Relaxed structures: P63/mmc Hf(0001) on R-3m Al4C3(0001)

1 cell of Hf(0001) on 1 of Al4C3(0001), with [1-210] along [1-210]; the film is strained by +4.6% and +4.6% in the plane and −1.8% along its normal. The learned potential PET-MAD placed the film on the substrate, for up to three pairs of terminations. DFT then relaxed up to 6 Å on each side of the interface, with the rest of the substrate held and the rest of the film rigid, and the same atoms of each slab alone.

The interface (12 Al, 9 C and 5 Hf atoms), relaxed in r2SCAN+rVV10:
26
Lattice="3.3304 0 0 -1.6652 2.8842 0 0 0 48" pbc="T T F"
Al -0.002 1.918 6.54
C 1.663 2.879 6.777
Al -1.663 2.881 8.719
C 0 1.919 9.726
Al 1.667 0.957 10.707
C 1.665 0.961 12.616
Al 0 1.923 12.954
Al 1.665 0.961 14.772
C 0 1.923 15.109
Al 0 1.923 17.021
C 1.665 0.961 18.013
Al 0 0 19.004
C 0 0 20.916
Al 1.665 0.961 21.253
Al 0 0 23.072
C 1.665 0.961 23.409
Al 1.665 0.963 25.321
C 0 0.002 26.322
Al 0 1.925 27.313
C -0.002 1.928 29.257
Al -0.002 0.005 29.53
Hf 0.003 1.925 31.672
Hf 1.672 0.964 34.138
Hf 0.003 1.928 36.561
Hf 1.668 0.968 39.085
Hf -0.001 1.927 41.44

The slab of R-3m Al4C3(0001) alone (12 Al and 9 C atoms), relaxed in r2SCAN+rVV10:
21
Lattice="3.3304 0 0 -1.6652 2.8842 0 0 0 36" pbc="T T F"
Al -0.002 1.918 6.529
C 1.663 2.879 6.766
Al -1.663 2.881 8.708
C 0 1.919 9.714
Al 1.667 0.957 10.696
C 1.665 0.961 12.605
Al 0 1.923 12.942
Al 1.665 0.961 14.761
C 0 1.923 15.098
Al 0 1.923 17.01
C 1.665 0.961 18.001
Al 0 0 18.992
C 0 0 20.904
Al 1.665 0.961 21.242
Al 0 0 23.06
C 1.665 0.961 23.398
Al 1.665 0.963 25.31
C 0 0.002 26.301
Al 0 1.925 27.302
C 0 1.925 29.239
Al 0 0.002 29.463

The strained slab of P63/mmc Hf(0001) alone (5 Hf atoms), relaxed in r2SCAN+rVV10:
5
Lattice="3.3304 0 0 -1.6652 2.8842 0 0 0 23.04" pbc="T T F"
Hf 0.011 1.929 6.725
Hf 1.669 0.972 9.033
Hf 0.004 1.933 11.516
Hf 1.669 0.972 14.039
Hf 0 1.932 16.394
